Relaxed surfaces of LiF (Fm-3m)

Miller indices refer to the conventional cell with roughly a = 4.0 Å. A slab's termination, or an adsorbate's site, needn't be the most stable one. Unless it was free, the lattice is the bulk crystal's, which may come from another functional.

A (100) slab (8 F and 8 Li atoms), relaxed in r2SCAN:
16
Lattice="2.8214 0 0 0 2.8214 0 0 0 28.025" pbc="T T F"
F 1.411 1.411 7.009
Li 0 0 7.067
F 0 0 9.023
Li 1.411 1.411 9.012
Li 0 0 11.018
F 1.411 1.411 11.016
F 0 0 13.014
Li 1.411 1.411 13.014
Li 0 0 15.011
F 1.411 1.411 15.011
F 0 0 17.009
Li 1.411 1.411 17.007
Li 0 0 19.013
F 1.411 1.411 19.002
F 0 0 21.016
Li 1.411 1.411 20.958
